Relaxed structures: P63/mmc Hf(10-11) on Cmc21 Ag2GeS3(010)

4 cells of Hf(10-11) on 1 of Ag2GeS3(010), with [1-210] along [001]; the film is strained by +2.2% and +1.0% in the plane and −1.1% along its normal. The learned potential PET-MAD placed the film on the substrate, for up to three pairs of terminations. DFT then relaxed up to 6 Å on each side of the interface, with the rest of the substrate held and the rest of the film rigid, and the same atoms of each slab alone.

The interface (28 Ag, 14 Ge, 40 Hf and 42 S atoms), relaxed in r2SCAN+rVV10:
124
Lattice="6.4303 0 0 0 11.7096 0 0 0 48" pbc="T T F"
S 1.327 0.003 7.115
S 0.581 4.074 7.383
S 0.574 7.641 7.385
Ge 3.257 0.003 7.98
Ag 2.877 3.694 8.09
Ag 2.874 8.009 8.086
S 4.384 1.795 8.357
S 4.378 9.916 8.354
Ge 0.153 5.856 8.526
Ag 0.551 1.867 8.679
S 4.197 5.855 8.734
Ag 0.548 9.848 8.68
Ag 3.241 1.854 10.624
Ag 3.248 9.854 10.627
S 1.04 5.859 10.678
Ge 3.373 5.855 10.852
S 0.777 1.86 11.159
S 0.781 9.85 11.159
S 3.93 4.009 11.87
S 3.93 7.701 11.87
Ge 0.181 0 12.109
S 4.275 0 12.242
Ag 6.422 4.053 12.192
Ag 6.422 7.657 12.192
S 1.06 0 14.217
Ge 3.397 0 14.35
Ag 3.207 4.053 14.267
Ag 3.207 7.657 14.267
S 0.715 4.009 14.589
S 0.715 7.701 14.589
S 3.93 1.846 15.367
S 3.93 9.864 15.367
Ge 0.181 5.855 15.607
Ag 6.422 1.802 15.69
S 4.275 5.855 15.739
Ag 6.422 9.908 15.69
S 1.06 5.855 17.715
Ag 3.207 1.802 17.764
Ge 3.397 5.855 17.847
Ag 3.207 9.908 17.764
S 0.715 1.846 18.087
S 0.715 9.864 18.087
S 3.93 4.009 18.865
S 3.93 7.701 18.865
Ge 0.181 0 19.104
S 4.275 0 19.237
Ag 6.422 4.053 19.187
Ag 6.422 7.657 19.187
S 1.06 0 21.212
Ge 3.397 0 21.345
Ag 3.207 4.053 21.262
Ag 3.207 7.657 21.262
S 0.715 4.009 21.584
S 0.715 7.701 21.584
S 3.93 1.846 22.362
S 3.93 9.864 22.362
Ge 0.181 5.855 22.601
Ag 6.422 1.802 22.685
S 4.275 5.855 22.734
Ag 6.422 9.908 22.685
S 1.06 5.855 24.71
Ag 3.207 1.802 24.759
Ge 3.397 5.855 24.842
Ag 3.207 9.908 24.759
S 0.727 1.805 25.066
S 0.7 9.921 25.069
S 3.813 3.994 25.899
S 3.921 7.667 25.911
Ag 6.359 3.929 25.975
Ge 6.328 0.054 26.085
S 4.182 0.033 26.41
Ag 6.376 7.847 26.387
Ge 2.114 9.227 27.402
S 1.175 11.447 27.961
Ag 3.209 4.752 28.188
S 6.194 4.968 28.316
Ag 2.83 1.778 28.75
Ag 1.039 7.305 28.816
Ag 5.828 9.635 29.305
S 3.991 7.187 29.45
S 5.447 1.473 29.474
Ge 1.252 3.896 29.645
Hf 0.954 0.184 30.542
S 2.605 10.066 30.577
Hf 5.854 5.961 30.731
S 4.221 4.183 30.955
Hf 4.23 0.126 31.083
Hf 2.534 5.996 31.051
Hf 0.898 8.552 31.57
Hf 4.333 8.564 31.598
Hf 2.536 2.545 31.663
Hf 5.968 2.661 31.702
Hf 2.635 10.455 33.371
Hf 1.097 4.548 33.543
Hf 4.252 4.649 33.485
Hf 5.82 10.435 33.475
Hf 5.893 7.212 33.836
Hf 1.029 1.289 33.854
Hf 4.249 1.404 33.939
Hf 2.627 7.271 33.87
Hf 2.642 3.217 35.846
Hf 5.857 3.217 35.846
Hf 1.034 9.072 35.846
Hf 4.249 9.072 35.846
Hf 2.642 0.055 36.259
Hf 5.857 0.055 36.259
Hf 1.034 5.91 36.259
Hf 4.249 5.91 36.259
Hf 1.031 1.878 38.233
Hf 4.246 1.878 38.233
Hf 2.638 7.733 38.233
Hf 5.854 7.733 38.233
Hf 2.644 4.548 38.718
Hf 5.859 4.548 38.718
Hf 1.037 10.403 38.718
Hf 4.252 10.403 38.718
Hf 2.636 0.627 40.552
Hf 5.852 0.627 40.552
Hf 1.029 6.482 40.552
Hf 4.244 6.482 40.552
Hf 1.034 3.248 40.935
Hf 4.249 3.248 40.935
Hf 2.642 9.103 40.935
Hf 5.857 9.103 40.935

The slab of Cmc21 Ag2GeS3(010) alone (28 Ag, 14 Ge and 42 S atoms), relaxed in r2SCAN+rVV10:
84
Lattice="6.4303 0 0 0 11.7096 0 0 0 35.84" pbc="T T F"
S 1.327 0.003 6.571
S 0.581 4.074 6.839
S 0.574 7.641 6.841
Ge 3.257 0.003 7.437
Ag 2.877 3.694 7.546
Ag 2.874 8.009 7.542
S 4.384 1.795 7.813
S 4.378 9.916 7.81
Ge 0.153 5.856 7.983
Ag 0.551 1.867 8.135
Ag 0.548 9.848 8.136
S 4.197 5.855 8.19
Ag 3.241 1.854 10.081
S 1.04 5.859 10.134
Ag 3.248 9.854 10.083
Ge 3.373 5.855 10.309
S 0.777 1.86 10.616
S 0.781 9.85 10.616
S 3.93 4.009 11.326
S 3.93 7.701 11.326
Ge 0.181 0 11.565
Ag 6.422 4.053 11.649
Ag 6.422 7.657 11.649
S 4.275 0 11.698
S 1.06 0 13.674
Ag 3.207 4.053 13.723
Ag 3.207 7.657 13.723
Ge 3.397 0 13.806
S 0.715 4.009 14.046
S 0.715 7.701 14.046
S 3.93 1.846 14.823
S 3.93 9.864 14.823
Ag 6.422 1.802 15.146
Ge 0.181 5.855 15.063
Ag 6.422 9.908 15.146
S 4.275 5.855 15.195
Ag 3.207 1.802 17.22
S 1.06 5.855 17.171
Ag 3.207 9.908 17.22
Ge 3.397 5.855 17.304
S 0.715 1.846 17.543
S 0.715 9.864 17.543
S 3.93 4.009 18.321
S 3.93 7.701 18.321
Ge 0.181 0 18.56
Ag 6.422 4.053 18.643
Ag 6.422 7.657 18.643
S 4.275 0 18.693
S 1.06 0 20.669
Ag 3.207 4.053 20.718
Ag 3.207 7.657 20.718
Ge 3.397 0 20.801
S 0.715 4.009 21.041
S 0.715 7.701 21.041
S 3.93 1.846 21.818
S 3.93 9.864 21.818
Ag 6.422 1.802 22.141
Ge 0.181 5.855 22.058
Ag 6.422 9.908 22.141
S 4.275 5.855 22.191
Ag 3.207 1.802 24.215
S 1.06 5.855 24.166
Ag 3.207 9.908 24.215
Ge 3.397 5.855 24.299
S 0.701 1.835 24.541
S 0.7 9.867 24.542
S 3.993 3.996 25.255
S 3.992 7.714 25.255
Ge 0.15 11.706 25.575
S 4.242 -0.001 25.743
Ag 0.041 3.988 25.784
Ag 0.038 7.716 25.789
Ag 3.758 3.966 27.736
Ag 3.759 7.73 27.735
S 0.982 11.706 27.683
Ge 3.378 11.706 27.891
S 1.151 4.058 28.059
S 1.153 7.642 28.061
Ag 6.089 2.137 28.328
Ag 6.091 9.564 28.327
Ge 0.006 5.85 28.404
S 3.786 1.786 29.039
S 3.787 9.915 29.036
S 4.515 5.849 29.29

The strained slab of P63/mmc Hf(10-11) alone (40 Hf atoms), relaxed in r2SCAN+rVV10:
40
Lattice="6.4303 0 0 0 11.7096 0 0 0 23.04" pbc="T T F"
Hf 1.099 0.202 6.634
Hf 4.315 0.202 6.634
Hf 2.707 6.056 6.634
Hf 5.922 6.056 6.634
Hf 2.707 2.826 7.04
Hf 5.922 2.826 7.04
Hf 1.099 8.681 7.04
Hf 4.315 8.681 7.04
Hf 1.099 4.736 8.902
Hf 4.314 4.736 8.902
Hf 2.707 10.591 8.902
Hf 5.922 10.591 8.902
Hf 1.1 1.544 9.331
Hf 4.315 1.544 9.331
Hf 2.707 7.399 9.331
Hf 5.922 7.399 9.331
Hf 2.707 3.324 11.308
Hf 5.922 3.324 11.308
Hf 1.099 9.179 11.308
Hf 4.315 9.179 11.308
Hf 2.707 0.162 11.721
Hf 5.922 0.162 11.721
Hf 1.099 6.017 11.721
Hf 4.315 6.017 11.721
Hf 1.096 1.985 13.695
Hf 4.312 1.985 13.695
Hf 2.704 7.84 13.695
Hf 5.919 7.84 13.695
Hf 2.71 4.655 14.181
Hf 5.925 4.655 14.181
Hf 1.102 10.51 14.181
Hf 4.317 10.51 14.181
Hf 2.702 0.734 16.014
Hf 5.917 0.734 16.014
Hf 1.094 6.589 16.014
Hf 4.31 6.589 16.014
Hf 1.1 3.355 16.398
Hf 4.315 3.355 16.398
Hf 2.707 9.21 16.398
Hf 5.923 9.21 16.398
